Crystal record: BaRhO6Cl (P312)

BaRhO6Cl was derived from BaRhO6I (P312; itself a constructed crystal) by replacing I by Cl.

r2SCAN: meta-GGA DFT (VASP), gave the structure
HSE06: hybrid DFT (VASP), at the r2SCAN geometry

Computing times, on virtual CPUs of a shared AMD EPYC server
Method | k-points | One run
r2SCAN (VASP) | 6×6×4 | not given
LAK (VASP) | 6×6×4 | not given
TASK (VASP) | 6×6×4 | not given
B1WC (VASP) | 3×3×3 | not given
HSE06 (VASP) | 3×3×3 | not given
RPA@r2SCAN (VASP) | n/a | not given
PBEsol+DMFT (w2dynamics) | 8×8×6 | 8.2 min on 8 CPUs
One run is the wall time to compute the 9-atom cell from scratch, at fixed geometry with those k-points, plus any analysis of its bands, orbitals and charges, which differs between methods. The RPA's time for a cell covers about twenty starts of its program, on the primitive cell and several k-meshes, which count as one run. DMFT's k-points and times are for primitive cells, which can have fewer atoms, and one run covers its bands and all the iterations of its loop.

A machine-learned potential finds that this structure, once disturbed, distorts and gains at least 111 meV per atom.

The crystal is trigonal (P312). Its primitive cell in JSON:
{"lattice_angstrom": [[4.9714, 0.0, 0.0], [-2.4857, 4.3054, 0.0], [0.0, 0.0, 5.754]], "species": ["O", "O", "O", "O", "O", "O", "Rh", "Cl", "Ba"], "fractional": [[0.3879, 0.0334, 0.6754], [0.9666, 0.3545, 0.6754], [0.6455, 0.6121, 0.6754], [0.9666, 0.6121, 0.3246], [0.6455, 0.0334, 0.3246], [0.3879, 0.3545, 0.3246], [0.3333, 0.6667, 0.5], [0.6667, 0.3333, 0.5], [0.0, 0.0, 0.0]]}

Band gap (eV): r2SCAN gives 1.14, HSE06 gives 2.33
Formation energy (eV/atom): r2SCAN gives −0.775
Volume per atom (Å³): r2SCAN gives 13.68
Bulk modulus (GPa): r2SCAN gives 104

In r2SCAN the gap is indirect; the valence edge is mainly Rh d and O p; the conduction edge is mainly O p and Rh d. In VASP, PBEsol gives a formation energy of −0.820 eV/atom (while in GPAW it gives −0.740 eV/atom). Local-orbital vdW-DF in the program SIESTA disagrees on the volume per atom, giving 15.48 Å³. The machine-learned potential MACE-MPA-0 disagrees on the volume per atom, giving 15.01 Å³. Dynamical mean-field theory (PBEsol+DMFT in w2dynamics; U = 4.5 eV and J = 0.67 eV on Rh d; a static U of 4 eV on Cl p and 8 eV on O p) describes the paramagnet at 600 K. Such results depend on U and J, and a gap is typically 0.6 eV off. The paramagnet is an insulator, whose states are 67% Rh d just below the gap and 14% just above. It has a gap of about 2.1 eV and no large unscreened d moment.

At 0 K, PBEsol in the program GPAW finds no imaginary vibration at the zone centre, though the machine-learned potential MACE-MPA-0 finds it unstable, with imaginary vibration at the zone centre (down to 121i cm⁻¹). The RPA's numerical error is about 5 meV per atom in a crystal with a clear gap and 15 in one without, or at times three times that, so it doesn't resolve smaller differences. In RPA@r2SCAN (VASP), at the r2SCAN geometry, this crystal's formation energy from the elements is −0.628 eV/atom.